Relaxed point defects in Cu2InAlSe4 (I-4)

Each is one defect in a periodic cell, named by the atoms that it adds and removes. Nearby atoms may have rearranged, and its site needn't be the most stable one. Unless it was free, the lattice is the bulk crystal's, which may come from another functional.

Se in place of one Cu atom (Al6Cu11In6Se25, charge +3), loosely relaxed in r2SCAN:
48
Lattice="2.8486 -8.5459 -5.6809 2.8486 8.5459 -5.6809 8.5459 -2.8486 5.6809" pbc="T T T"
Cu 5.646 -2.97 -8.449
Cu 5.669 2.951 -8.359
Se 7.258 -4.195 -7.171
Se 4.179 -1.53 -7.175
Se 7.232 1.497 -7.184
Se 4.071 4.237 -7.152
Se 9.901 -1.541 -7.149
In 5.74 -5.679 -5.657
Cu 2.867 -2.857 -5.671
In 5.718 -0.017 -5.714
Cu 8.571 -2.852 -5.645
Se 3.344 -8.055 -5.228
Se 7.22 -7.249 -4.194
Se 9.883 -4.257 -4.207
Se 4.163 -4.217 -4.175
Se 7.203 -1.533 -4.2
Se 4.188 1.505 -4.244
Se 9.842 1.476 -4.208
Se 7.195 4.187 -4.216
Se 4.28 7.036 -4.006
Se 12.745 -1.324 -3.942
Cu 2.881 -0.07 -2.982
Al 5.69 -2.872 -2.888
Cu 8.515 -0.013 -2.86
Al 5.692 2.837 -2.892
Al 11.311 2.867 -2.902
Cu 8.521 5.68 -2.865
Al 5.749 -8.553 -2.802
Cu 8.522 -5.712 -2.846
Al 11.317 -2.943 -2.813
Se 1.52 1.442 -1.726
Se 10.025 4.344 -1.574
Se 10.08 -7.045 -1.503
Se 7.003 -4.378 -1.528
Se 10.032 -1.371 -1.509
Se 4.372 -1.347 -1.547
Se 7 1.32 -1.535
In 8.514 -8.509 -0.059
In 2.887 -2.893 -0.097
In 8.56 2.843 -0.113
Cu 5.7 -5.693 -0.006
In 8.504 -2.869 -0.038
Cu 5.687 -0.007 -0.028
Cu 11.353 -0.021 -0.011
Se 10.013 -4.393 1.445
Se 6.989 -1.364 1.464
Se 10.015 1.321 1.466
Al 8.469 0.018 2.752

Se in place of one Cu atom (Al6Cu11In6Se25, charge +1), relaxed in r2SCAN:
48
Lattice="2.8486 -8.5459 -5.6809 2.8486 8.5459 -5.6809 8.5459 -2.8486 5.6809" pbc="T T T"
Cu 5.739 -2.885 -8.519
Al 8.584 -0.056 -8.475
Se 7.237 -4.229 -7.168
Se 9.905 -1.569 -7.187
Se 4.251 -1.475 -7.213
Se 7.3 1.419 -7.184
Se 3.928 4.351 -6.972
In 5.76 -5.768 -5.677
Cu 8.566 -2.872 -5.676
In 5.784 -0.002 -5.69
Se 4.363 -3.959 -4.364
Se 12.775 -1.682 -4.318
Se 7.221 -7.255 -4.151
Se 9.88 -4.223 -4.167
Se 7.255 -1.523 -4.169
Se 4.247 1.47 -4.171
Se 9.888 1.497 -4.167
Se 7.237 4.105 -4.193
Se 4.23 7.175 -4.167
Se 2.268 -5.179 -3.204
Cu 8.553 -5.735 -2.821
Al 11.349 -2.922 -2.793
Al 5.788 -2.815 -2.791
Cu 2.857 -0.005 -2.839
Cu 8.557 -0.004 -2.82
Al 5.715 2.824 -2.824
Se 10.093 -7.05 -1.475
Se 7.053 -4.365 -1.481
Se 4.378 -1.356 -1.5
Se 10.07 -1.368 -1.494
Se 1.348 1.338 -1.49
Se 7.043 1.328 -1.484
Se 10.011 4.382 -1.489
In 8.492 -8.514 -0.054
Cu 11.379 -5.558 -0.097
Cu 5.732 -5.766 -0.033
In 8.543 -2.848 0.015
Cu 0.073 -0.081 -0.027
Cu 5.706 -0.01 0.003
In 8.54 2.829 0.013
In 2.968 -2.829 0.084
Cu 11.326 -0.11 0.119
Se 10.049 -4.359 1.509
Se 7.056 -1.336 1.506
Se 10.038 1.324 1.534
Al 8.468 -5.623 2.796
Cu 5.685 -2.866 2.797
Al 8.545 -0.018 2.862

Se in place of one Al atom (Al5Cu12In6Se25, charge +1), relaxed in r2SCAN:
48
Lattice="2.8486 -8.5459 -5.6809 2.8486 8.5459 -5.6809 8.5459 -2.8486 5.6809" pbc="T T T"
Cu 5.64 -2.8 -8.534
Cu 5.688 2.84 -8.516
Se 4.146 -1.497 -7.171
Se 9.886 -1.487 -7.18
Se 7.222 1.498 -7.185
Se 4.179 4.191 -7.173
Se 7.078 -4.001 -7.082
In 5.661 -5.689 -5.651
Cu 8.533 -2.801 -5.654
In 5.71 -0.017 -5.716
Se 4.07 1.41 -4.263
Se 7.345 4.288 -4.287
Se 7.198 -7.21 -4.201
Se 4.167 -4.175 -4.166
Se 9.896 -4.187 -4.208
Se 7.173 -1.507 -4.164
Se 12.905 -1.52 -4.187
Se 9.906 1.506 -4.198
Se 4.2 7.227 -4.177
Cu 8.56 -5.706 -2.873
Al 11.404 -2.86 -2.873
Cu 2.812 -0.033 -2.857
Cu 8.611 -0.046 -2.859
Al 5.712 -8.54 -2.845
Al 5.675 -2.856 -2.837
Al 11.384 2.832 -2.829
Se 5.7 2.864 -2.763
Se 10.066 -7.044 -1.513
Se 7.044 -4.353 -1.535
Se 10.078 -1.389 -1.505
Se 4.362 -1.346 -1.505
Se 1.338 1.354 -1.495
Se 10.065 4.336 -1.491
Se 7.166 1.139 -1.404
In 8.572 -8.548 -0.007
Cu 5.727 -5.685 -0.033
Cu 11.377 -5.706 -0.001
In 8.539 -2.869 -0.007
In 2.825 -2.824 -0.015
Cu 0.005 0.001 -0.007
Cu 5.704 -0.033 0.024
Cu 11.388 -0.03 -0.023
In 8.57 2.835 0.015
Se 10.022 -4.391 1.493
Se 7.072 -1.339 1.512
Se 10.067 1.322 1.501
Cu 5.716 -2.831 2.838
Al 8.563 0.008 2.851

Se in place of one In atom (Al6Cu12In5Se25, charge +1), relaxed in r2SCAN:
48
Lattice="2.8486 -8.5459 -5.6809 2.8486 8.5459 -5.6809 8.5459 -2.8486 5.6809" pbc="T T T"
Cu 5.685 -2.831 -8.498
Se 7.216 -4.215 -7.189
Se 4.172 -1.537 -7.17
Se 9.882 -1.5 -7.178
Se 7.234 1.558 -7.213
Se 4.174 4.207 -7.176
In 5.707 -5.715 -5.681
Cu 8.552 -2.855 -5.672
Cu 2.841 2.858 -5.663
Se 5.681 0.011 -5.645
Se 7.206 -7.226 -4.188
Se 4.2 -4.191 -4.193
Se 9.917 -4.197 -4.18
Se 12.907 -1.521 -4.184
Se 4.142 1.531 -4.181
Se 9.901 1.515 -4.183
Se 7.201 4.183 -4.203
Se 4.195 7.222 -4.174
Se 7.247 -1.582 -4.146
Cu 8.557 -5.713 -2.868
Al 11.401 -2.838 -2.854
Cu 8.579 -0.056 -2.868
Cu 2.827 0.014 -2.867
Al 5.709 -8.55 -2.845
Cu 2.853 -5.686 -2.839
Al 5.677 -2.87 -2.823
Al 5.728 2.852 -2.846
Al 11.39 2.851 -2.838
Se 10.066 -7.051 -1.508
Se 7.042 -4.366 -1.518
Se 4.357 -1.35 -1.512
Se 10.071 -1.368 -1.488
Se 1.334 1.35 -1.509
Se 7.037 1.329 -1.524
Se 10.065 4.357 -1.509
In 8.552 -8.548 0.002
Cu 5.707 -5.712 -0.033
Cu 11.392 -5.702 -0.022
In 8.527 -2.858 0.003
In 2.84 -2.836 0.002
Cu 0.008 -0.003 -0.009
Cu 5.705 -0.004 -0.021
In 8.55 2.844 -0.035
Se 10.035 -4.377 1.487
Se 7.046 -1.325 1.492
Se 10.048 1.354 1.507
Cu 5.694 -2.847 2.826
Al 8.55 -0.002 2.832

Cu in place of one Se atom (Al6Cu13In6Se23, charge +1), relaxed in r2SCAN:
48
Lattice="2.8486 -8.5459 -5.6809 2.8486 8.5459 -5.6809 8.5459 -2.8486 5.6809" pbc="T T T"
Cu 5.664 -2.877 -8.576
Se 7.188 -4.191 -7.175
Se 4.176 -1.526 -7.198
Se 9.856 -1.491 -7.198
Se 7.201 1.519 -7.208
Se 4.196 4.225 -7.184
In 5.642 -5.691 -5.695
Cu 8.534 -2.825 -5.662
In 5.648 0.051 -5.736
Se 9.89 -4.258 -4.281
Se 7.175 -7.166 -4.176
Se 4.194 -4.146 -4.176
Se 12.878 -1.52 -4.197
Se 7.164 -1.428 -4.158
Se 4.182 1.547 -4.168
Se 9.891 1.551 -4.206
Se 7.199 4.169 -4.172
Se 4.183 7.219 -4.2
Cu 8.789 -0.162 -2.99
Al 5.679 -8.541 -2.854
Cu 2.824 -5.684 -2.869
Al 11.394 -2.937 -2.939
Cu 2.812 0.042 -2.867
Cu 8.558 -5.659 -2.843
Al 5.706 -2.836 -2.836
Al 5.701 2.852 -2.81
Al 11.37 2.873 -2.811
Cu 8.557 5.673 -2.828
Cu 6.851 0.904 -1.776
Se 10.047 -7.035 -1.498
Se 7.024 -4.33 -1.502
Se 10.124 -1.405 -1.491
Se 4.386 -1.275 -1.531
Se 1.279 1.335 -1.491
Se 9.957 4.246 -1.452
In 8.239 2.528 -0.282
In 8.54 -8.556 -0.022
Cu 5.666 -5.673 -0.029
Cu 11.377 -5.683 -0.002
In 8.55 -2.862 -0.002
In 2.857 -2.832 0.016
Cu 11.388 0.052 -0.001
Cu 11.315 5.649 -0.029
Cu 5.588 -0.115 0.147
Se 9.969 1.346 1.432
Se 10.028 -4.363 1.515
Se 7.065 -1.344 1.512
Al 8.551 0.029 2.845

Cu in place of one Se atom (Al6Cu13In6Se23, charge -1), loosely relaxed in r2SCAN:
48
Lattice="2.8486 -8.5459 -5.6809 2.8486 8.5459 -5.6809 8.5459 -2.8486 5.6809" pbc="T T T"
Cu 5.759 -2.881 -8.486
Al 8.519 -0.005 -8.517
Se 7.283 -4.323 -7.258
Se 4.155 -1.502 -7.224
Se 9.883 -1.502 -7.215
Se 7.187 1.508 -7.201
Se 4.224 4.311 -7.212
Cu 8.552 -2.916 -5.76
In 5.725 -5.662 -5.684
Cu 2.845 -2.808 -5.652
In 5.586 0.064 -5.726
Se 3.981 1.59 -4.42
Se 9.909 -4.216 -4.257
Se 7.169 -1.516 -4.346
Se 7.139 4.204 -4.25
Se 12.869 -1.513 -4.193
Se 9.882 1.571 -4.242
Se 4.196 7.215 -4.193
Se 7.185 -7.154 -4.097
Se 4.232 -4.121 -4.15
Cu 8.665 -0.151 -3.125
Al 5.711 2.618 -3.039
Cu 2.819 -5.666 -2.869
Al 11.345 -2.891 -2.919
Cu 2.857 0.095 -2.854
Cu 8.599 -5.612 -2.804
Al 5.754 -2.753 -2.85
Al 11.309 2.906 -2.784
Cu 8.547 5.505 -2.766
Cu 6.633 0.797 -1.889
Se 10.027 -1.319 -1.573
Se 10.086 -7.051 -1.471
Se 7.034 -4.27 -1.486
Se 4.654 -1.027 -1.534
Se 1.312 1.285 -1.374
Se 9.827 4.058 -1.338
In 2.974 -2.674 -0.079
Cu 11.257 0.221 -0.128
In 7.956 2.131 -0.05
In 8.532 -8.544 -0.022
Cu 5.649 -5.639 -0.043
In 8.578 -2.8 0.019
Cu 11.218 5.55 -0.026
Cu 5.955 0.142 0.337
Se 10.021 -4.339 1.55
Se 10.016 1.348 1.581
Se 7.103 -1.441 1.682
Al 8.632 -0.028 2.922

Cu in place of one Se atom (Al6Cu13In6Se23, charge -3), relaxed in r2SCAN:
48
Lattice="2.8486 -8.5459 -5.6809 2.8486 8.5459 -5.6809 8.5459 -2.8486 5.6809" pbc="T T T"
Se 6.979 -1.317 -9.708
Al 8.488 0.002 -8.48
Cu 5.765 -2.893 -8.367
Se 4.119 -1.483 -7.162
Se 9.932 -1.479 -7.227
Se 7.18 1.556 -7.17
Se 3.992 4.059 -7.227
Cu 8.663 -2.974 -5.828
In 11.35 0.031 -5.671
In 5.605 0.078 -5.693
In 5.817 -5.626 -5.608
Cu 2.854 -2.8 -5.55
Se 7.256 -1.563 -4.472
Se 6.958 4.491 -4.448
Se 4.045 1.536 -4.28
Se 9.821 1.643 -4.307
Se 9.938 -4.223 -4.213
Se 12.848 -1.515 -4.2
Se 7.23 -7.207 -4.06
Se 4.294 -4.076 -4.065
Cu 8.654 -0.106 -3.191
Al 5.966 2.729 -3.15
Cu 2.798 -5.641 -2.863
Al 11.34 -2.865 -2.877
Cu 8.628 -5.653 -2.774
Al 5.883 -2.656 -2.833
Al 11.296 2.805 -2.755
Cu 8.5 5.412 -2.847
Cu 2.971 -0.032 -2.62
Cu 6.78 0.975 -1.861
Se 9.933 -1.353 -1.576
Se 5.143 -0.787 -1.558
Se 4.495 4.188 -1.578
Se 7.054 -4.287 -1.499
Se 10.13 -7.055 -1.406
Se 1.38 1.311 -1.279
Se 9.864 4.089 -1.346
In 2.644 -2.254 -0.624
Cu 5.541 -5.48 0.006
Cu 11.176 0 0.002
In 8.062 2.21 -0.044
Cu 11.271 5.518 0.027
In 8.574 -2.864 0.072
Cu 6.212 0.25 0.408
Se 10.036 -4.347 1.651
Se 10.051 1.328 1.653
Se 7.161 -1.457 1.766
Al 8.678 -0.045 2.99

Cu in place of one Al atom (Al5Cu13In6Se24, charge -2), relaxed in r2SCAN:
48
Lattice="2.8486 -8.5459 -5.6809 2.8486 8.5459 -5.6809 8.5459 -2.8486 5.6809" pbc="T T T"
Cu 5.747 -2.858 -8.474
Al 8.538 0.001 -8.524
Cu 5.683 2.837 -8.49
Se 7.248 -4.197 -7.196
Se 4.183 -1.502 -7.194
Se 9.883 -1.499 -7.184
Se 7.215 1.474 -7.159
Se 4.17 4.214 -7.157
In 5.754 -5.611 -5.722
Cu 2.859 -2.85 -5.679
Cu 8.493 -2.841 -5.697
In 11.39 0 -5.682
In 5.606 0.052 -5.627
In 5.784 5.646 -5.637
Se 7.18 -7.225 -4.196
Se 4.19 -4.187 -4.154
Se 9.909 -4.182 -4.221
Se 7.174 -1.493 -4.19
Se 12.888 -1.526 -4.18
Se 4.178 1.54 -4.172
Se 9.889 1.508 -4.183
Se 7.217 4.159 -4.176
Se 4.219 7.203 -4.192
Cu 8.557 -5.704 -2.881
Al 11.388 -2.882 -2.85
Cu 2.84 0.022 -2.907
Cu 5.711 2.835 -2.852
Al 5.687 -2.815 -2.847
Cu 8.519 0.007 -2.797
Al 11.377 2.838 -2.822
Se 10.074 -7.059 -1.508
Se 7.041 -4.334 -1.536
Se 10.064 -1.374 -1.526
Se 4.351 -1.334 -1.509
Se 7.01 1.328 -1.509
Se 1.35 1.361 -1.474
Se 10.048 4.325 -1.482
Cu 5.699 -5.648 -0.007
In 8.54 -2.842 -0.009
Cu 0.008 -0.012 -0.006
Cu 5.743 -0.007 -0.004
Cu 11.392 -0.042 0.003
In 8.5 2.745 -0.043
Se 10.014 -4.383 1.495
Se 7.076 -1.337 1.526
Se 10.069 1.342 1.515
Cu 5.681 -2.872 2.798
Al 8.594 -0.003 2.842

Cu in place of one Al atom (Al5Cu13In6Se24, charge -1, atomic moments summing to 0.9 μB), relaxed in r2SCAN:
48
Lattice="2.8486 -8.5459 -5.6809 2.8486 8.5459 -5.6809 8.5459 -2.8486 5.6809" pbc="T T T"
Cu 5.751 -2.869 -8.473
Al 8.539 -0.009 -8.523
Cu 5.689 2.844 -8.494
Se 7.255 -4.202 -7.172
Se 4.184 -1.51 -7.195
Se 9.882 -1.508 -7.18
Se 7.221 1.482 -7.167
Se 4.169 4.207 -7.163
In 5.741 -5.638 -5.71
Cu 2.857 -2.846 -5.676
Cu 8.497 -2.841 -5.675
In 5.62 0.055 -5.656
Cu 2.843 2.808 -5.672
Cu 2.861 8.532 -5.679
Se 7.184 -7.229 -4.189
Se 4.191 -4.187 -4.166
Se 9.905 -4.185 -4.209
Se 7.173 -1.484 -4.191
Se 12.896 -1.522 -4.18
Se 4.171 1.522 -4.175
Se 9.885 1.51 -4.187
Se 7.221 4.166 -4.176
Se 4.219 7.19 -4.193
Cu 8.555 -5.708 -2.872
Al 11.395 -2.873 -2.859
Al 5.688 -2.824 -2.853
Cu 2.848 0.014 -2.887
Cu 5.695 2.847 -2.87
Cu 8.509 0.025 -2.799
Al 11.381 2.841 -2.832
Se 10.072 -7.055 -1.505
Se 7.04 -4.339 -1.537
Se 10.057 -1.363 -1.523
Se 4.357 -1.338 -1.508
Se 6.985 1.341 -1.502
Se 1.346 1.354 -1.48
Se 10.055 4.334 -1.486
In 8.544 -8.551 -0.007
Cu 5.701 -5.646 -0.004
In 2.928 -2.9 0.025
In 8.537 -2.852 -0.01
Cu 5.745 -0.005 0.006
In 8.508 2.775 -0.043
Se 10.022 -4.378 1.495
Se 7.073 -1.336 1.519
Se 10.068 1.342 1.509
Cu 5.688 -2.87 2.804
Al 8.584 -0.001 2.844

Cu in place of one In atom (Al6Cu13In5Se24, charge -2), relaxed in r2SCAN:
48
Lattice="2.8486 -8.5459 -5.6809 2.8486 8.5459 -5.6809 8.5459 -2.8486 5.6809" pbc="T T T"
Cu 5.702 0.001 -11.354
Cu 5.644 -2.814 -8.476
Al 8.483 0.054 -8.463
Cu 5.766 2.805 -8.482
Se 7.228 -4.213 -7.2
Se 9.864 -1.498 -7.19
Se 4.187 4.199 -7.182
Se 4.28 -1.397 -7.084
Se 7.122 1.383 -7.087
In 5.703 -5.671 -5.682
Cu 2.908 -2.804 -5.72
Cu 5.702 -0.006 -5.694
In 11.385 -0.022 -5.681
Cu 8.502 2.796 -5.733
Cu 8.496 -2.811 -5.645
Cu 2.903 2.799 -5.644
Se 7.09 -1.431 -4.286
Se 4.309 1.414 -4.289
Se 7.179 -7.224 -4.181
Se 4.202 -4.177 -4.173
Se 9.909 -4.154 -4.175
Se 12.894 -1.514 -4.171
Se 9.894 1.512 -4.184
Se 7.191 4.156 -4.186
Se 4.209 7.202 -4.175
Cu 8.544 -5.687 -2.851
Al 5.758 -2.793 -2.913
Cu 8.514 -0.079 -2.895
Cu 2.892 0.057 -2.9
Al 5.634 2.782 -2.909
Cu 8.532 5.689 -2.852
Al 11.464 -2.906 -2.772
Se 10.07 -7.05 -1.492
Se 7.006 -4.342 -1.505
Se 4.367 -1.358 -1.52
Se 10.082 -1.35 -1.513
Se 7.034 1.345 -1.522
Se 1.337 1.356 -1.505
Se 10.061 4.329 -1.494
In 8.563 -2.857 -0.036
In 2.868 -2.848 -0.001
Cu 5.697 0.002 -0.016
In 8.513 2.836 0.011
Se 10.044 -4.366 1.497
Se 7.063 -1.338 1.493
Se 10.051 1.328 1.492
Al 8.552 -5.707 2.835
Al 8.555 0.008 2.838

Cu in place of one In atom (Al6Cu13In5Se24, charge -1, atomic moments summing to 0.9 μB), relaxed in r2SCAN:
48
Lattice="2.8486 -8.5459 -5.6809 2.8486 8.5459 -5.6809 8.5459 -2.8486 5.6809" pbc="T T T"
Cu 5.646 -2.81 -8.469
Al 8.486 0.047 -8.479
Cu 5.764 2.803 -8.478
Se 7.225 -4.213 -7.199
Se 9.864 -1.494 -7.19
Se 4.186 4.186 -7.176
Se 4.263 -1.396 -7.09
Se 7.129 1.385 -7.083
Cu 2.857 -8.546 -5.673
In 5.703 -5.684 -5.681
Cu 2.91 -2.807 -5.714
Cu 5.696 -0.004 -5.698
In 11.396 -0.015 -5.691
Cu 8.508 2.805 -5.736
Cu 8.497 -2.796 -5.643
Cu 2.894 2.785 -5.636
Se 7.085 -1.413 -4.278
Se 4.308 1.397 -4.277
Se 7.181 -7.222 -4.177
Se 4.196 -4.188 -4.176
Se 9.895 -4.157 -4.182
Se 12.9 -1.51 -4.179
Se 9.899 1.516 -4.195
Se 7.195 4.159 -4.185
Se 4.202 7.199 -4.176
Al 5.728 -2.796 -2.903
Cu 8.521 -0.066 -2.898
Cu 2.888 0.056 -2.886
Al 5.658 2.788 -2.897
Cu 8.55 -5.69 -2.847
Al 11.457 -2.893 -2.799
Cu 8.534 5.691 -2.847
Se 10.08 -7.046 -1.499
Se 7.009 -4.34 -1.52
Se 4.359 -1.354 -1.509
Se 10.073 -1.354 -1.516
Se 7.038 1.337 -1.513
Se 1.34 1.351 -1.505
Se 10.068 4.335 -1.499
In 2.862 -2.852 0.004
In 8.553 -2.863 -0.029
Cu 5.694 0.002 -0.008
In 8.527 2.843 -0.002
Se 10.05 -4.367 1.494
Se 7.057 -1.341 1.49
Se 10.063 1.329 1.497
Al 8.557 -5.708 2.832
Al 8.555 -0.002 2.833

Al in place of one Se atom (Al7Cu12In6Se23, charge +1, atomic moments summing to 1.2 μB), relaxed in r2SCAN:
48
Lattice="2.8486 -8.5459 -5.6809 2.8486 8.5459 -5.6809 8.5459 -2.8486 5.6809" pbc="T T T"
Cu 5.712 -2.836 -8.516
Se 7.219 -4.194 -7.191
Se 4.171 -1.516 -7.183
Se 9.866 -1.482 -7.196
Se 7.219 1.518 -7.216
Se 4.151 4.209 -7.207
In 5.692 -5.694 -5.714
Cu 8.561 -2.859 -5.697
Cu 14.206 -2.832 -5.691
In 11.356 0.008 -5.676
In 5.646 0.061 -5.746
In 5.642 5.708 -5.692
Se 4.12 1.558 -4.264
Se 7.231 -7.206 -4.226
Se 4.191 -4.192 -4.202
Se 9.892 -4.199 -4.209
Se 7.132 -1.518 -4.245
Se 12.868 -1.5 -4.188
Se 9.813 1.532 -4.158
Se 7.177 4.219 -4.213
Se 4.181 7.242 -4.19
Cu 8.689 -0.246 -2.993
Al 5.705 -8.532 -2.866
Cu 2.827 -5.688 -2.859
Cu 8.554 -5.677 -2.851
Al 5.681 -2.876 -2.861
Al 11.406 -2.901 -2.894
Cu 2.811 0.05 -2.91
Al 5.666 2.85 -2.91
Al 11.34 2.876 -2.817
Cu 8.546 5.67 -2.824
Se 4.324 -1.334 -1.571
Al 6.948 0.9 -1.645
Se 10.031 -7.041 -1.484
Se 7.016 -4.349 -1.516
Se 10.1 -1.403 -1.483
Se 1.314 1.343 -1.5
Se 10.019 4.331 -1.455
In 8.388 2.692 -0.124
Cu 5.659 -5.663 -0.017
Cu 11.382 -5.699 -0.004
In 8.541 -2.885 -0.012
Cu 11.311 0.09 -0.018
Cu 5.609 -0.234 0.096
Se 10.017 -4.39 1.501
Se 7.087 -1.373 1.54
Se 10.025 1.372 1.534
Al 8.557 0.035 2.866

Al in place of one Se atom (Al7Cu12In6Se23, charge -1), loosely relaxed in r2SCAN:
48
Lattice="2.8486 -8.5459 -5.6809 2.8486 8.5459 -5.6809 8.5459 -2.8486 5.6809" pbc="T T T"
Cu 5.718 -2.853 -8.509
Se 7.262 -4.224 -7.247
Se 4.175 -1.514 -7.183
Se 9.877 -1.478 -7.18
Se 7.218 1.501 -7.204
Se 4.111 4.192 -7.234
Cu 2.849 -8.518 -5.676
In 5.782 -5.681 -5.718
Cu 8.56 -2.897 -5.732
In 5.604 0.074 -5.711
Cu 8.491 2.897 -5.684
In 11.338 0.026 -5.64
Se 7.103 -1.579 -4.32
Se 4.075 1.613 -4.326
Se 7.151 4.299 -4.273
Se 7.281 -7.256 -4.241
Se 4.212 -4.211 -4.204
Se 9.881 -4.161 -4.168
Se 12.858 -1.505 -4.179
Se 4.187 7.248 -4.161
Se 9.771 1.524 -4.132
Cu 8.642 -0.336 -3.017
Al 5.784 2.783 -2.957
Al 5.728 -8.53 -2.869
Cu 2.831 -5.693 -2.856
Al 11.387 -2.895 -2.862
Cu 2.838 0.068 -2.921
Cu 8.548 -5.688 -2.85
Al 5.663 -2.848 -2.849
Al 11.311 2.892 -2.804
Cu 8.532 5.606 -2.766
Al 6.953 0.929 -1.708
Se 10.033 -7.055 -1.464
Se 7.012 -4.333 -1.513
Se 10.091 -1.402 -1.484
Se 4.334 -1.315 -1.54
Se 1.358 1.363 -1.467
Se 10.05 4.321 -1.401
In 8.232 2.668 -0.181
In 2.75 -2.8 -0.083
Cu 11.387 -5.699 0.012
In 8.524 -2.845 0.005
Cu 11.232 0.151 -0.019
Cu 5.818 -0.226 0.051
Se 10.006 -4.387 1.502
Se 7.096 -1.426 1.643
Se 9.971 1.421 1.551
Al 8.592 0.029 2.875

Al in place of one Se atom (Al7Cu12In6Se23, charge -3), loosely relaxed in r2SCAN:
48
Lattice="2.8486 -8.5459 -5.6809 2.8486 8.5459 -5.6809 8.5459 -2.8486 5.6809" pbc="T T T"
Se 7.083 -1.195 -9.829
Cu 5.732 -2.723 -8.512
Cu 5.65 2.752 -8.518
Se 4.101 4.194 -7.269
Se 7.231 -4.075 -7.191
Se 7.248 1.502 -7.157
Se 4.208 -1.481 -7.124
Se 10.065 -1.217 -7.019
Cu 8.767 -2.805 -5.807
In 5.814 -5.68 -5.707
In 5.726 0.022 -5.636
Cu 8.432 2.852 -5.483
Se 7.3 -7.275 -4.3
Se 7.121 -1.755 -4.299
Se 4.135 1.576 -4.308
Se 4.182 -4.289 -4.186
Se 12.86 -1.527 -4.234
Se 7.081 4.44 -4.231
Se 9.929 -4.123 -4.14
Se 9.048 1.488 -3.53
Cu 2.847 0.003 -2.959
Al 11.131 2.665 -2.994
Cu 8.565 -5.739 -2.9
Al 11.475 -2.865 -2.863
Al 5.645 2.961 -2.925
Al 5.839 -8.505 -2.805
Al 5.66 -2.963 -2.829
Cu 8.53 5.77 -2.686
Cu 8.063 -0.685 -2.395
Al 7.178 1.41 -1.804
Se 10.188 -7.043 -1.634
Se 4.378 -1.365 -1.569
Se 10.118 -1.472 -1.463
Se 1.422 1.388 -1.531
Se 10.162 4.388 -1.509
Se 6.991 -4.472 -1.437
Cu 6.411 -0.448 -0.536
In 2.695 -2.734 -0.115
Cu 11.313 0.07 -0.064
In 8.465 2.841 -0.095
Cu 11.391 -5.735 -0.004
In 8.552 -2.928 0
Cu 0.041 0.068 -0.041
In 8.6 -7.876 0.46
Se 10.001 -4.456 1.515
Se 10.152 1.441 1.495
Se 7.139 -1.378 1.554
Al 8.686 0.06 2.77

Al in place of one Se atom (Al7Cu12In6Se23, charge +2, atomic moments summing to 0.7 μB), relaxed in r2SCAN:
48
Lattice="2.8486 -8.5459 -5.6809 2.8486 8.5459 -5.6809 8.5459 -2.8486 5.6809" pbc="T T T"
Cu 5.769 -2.809 -8.458
Se 4.188 -1.504 -7.163
Se 9.89 -1.472 -7.185
Se 7.239 1.546 -7.193
Se 4.194 4.252 -7.191
Se 7.26 -4.202 -7.139
In 5.673 0.076 -5.75
In 5.682 -5.687 -5.682
Cu 14.195 -2.852 -5.674
Cu 2.862 -2.84 -5.667
Cu 8.594 -2.819 -5.658
Se 4.077 1.54 -4.29
Se 7.237 -7.171 -4.181
Se 4.213 -4.158 -4.17
Se 9.926 -4.207 -4.217
Se 7.171 -1.458 -4.192
Se 12.901 -1.482 -4.171
Se 9.866 1.559 -4.168
Se 7.181 4.201 -4.169
Se 4.205 7.253 -4.17
Cu 8.735 -0.169 -2.981
Al 5.578 2.85 -2.963
Al 11.434 -2.892 -2.899
Cu 2.824 0.048 -2.864
Al 5.719 -8.514 -2.835
Cu 2.848 -5.669 -2.837
Cu 8.586 -5.643 -2.828
Al 5.728 -2.862 -2.838
Al 6.919 0.929 -1.662
Se 4.398 -1.274 -1.555
Se 10.062 -7.021 -1.476
Se 7.042 -4.337 -1.487
Se 10.113 -1.373 -1.488
Se 1.319 1.331 -1.468
Se 9.999 4.33 -1.454
In 8.467 2.628 -0.061
In 8.551 -8.531 0.003
Cu 5.675 -5.641 0.012
In 8.585 -2.882 -0.004
In 2.839 -2.806 0.018
Cu 11.336 0.123 -0.041
Cu 5.597 -0.19 0.16
Se 10.05 -4.37 1.518
Se 7.131 -1.331 1.523
Se 10.108 1.371 1.589
Cu 5.727 -2.834 2.836
Al 8.521 -5.643 2.871
Al 8.594 0.05 2.898

Al in place of one Se atom (Al7Cu12In6Se23, charge -2, atomic moments summing to 0.5 μB), relaxed in r2SCAN:
48
Lattice="2.8486 -8.5459 -5.6809 2.8486 8.5459 -5.6809 8.5459 -2.8486 5.6809" pbc="T T T"
Se 7.076 -1.21 -9.831
Cu 5.808 -2.783 -8.481
Cu 5.658 2.773 -8.511
Se 4.123 4.215 -7.257
Se 7.315 -4.163 -7.194
Se 7.247 1.499 -7.165
Se 4.219 -1.537 -7.142
Se 10.049 -1.26 -7.05
Cu 8.739 -2.787 -5.77
Cu 2.886 -8.464 -5.689
In 5.789 -5.673 -5.737
In 5.684 0.028 -5.693
Cu 8.413 2.894 -5.569
Se 7.287 -7.238 -4.271
Se 7.083 -1.712 -4.3
Se 4.113 1.553 -4.325
Se 4.186 -4.276 -4.189
Se 9.94 -4.158 -4.186
Se 12.87 -1.527 -4.202
Se 7.095 4.397 -4.204
Se 9.068 1.636 -3.546
Al 5.693 2.829 -2.95
Cu 8.606 -5.714 -2.885
Al 11.488 -2.918 -2.884
Cu 8.564 -0.586 -2.902
Cu 2.84 -0.014 -2.938
Al 11.162 2.754 -2.885
Al 5.82 -8.532 -2.802
Al 5.655 -2.961 -2.823
Al 7.159 1.178 -1.748
Se 10.167 -7.054 -1.61
Se 4.373 -1.353 -1.564
Se 7.013 -4.444 -1.462
Se 10.147 -1.493 -1.45
Se 1.408 1.374 -1.531
Se 10.12 4.422 -1.46
In 2.72 -2.754 -0.07
Cu 5.845 -0.097 -0.1
Cu 11.32 0.1 -0.06
In 8.464 2.744 -0.109
Cu 11.382 -5.748 0.001
In 8.553 -2.929 0.009
In 8.544 -7.947 0.439
Se 9.979 -4.469 1.519
Se 7.143 -1.34 1.5
Se 10.157 1.429 1.522
Al 8.672 0.062 2.789
Cu 5.706 -2.756 2.924
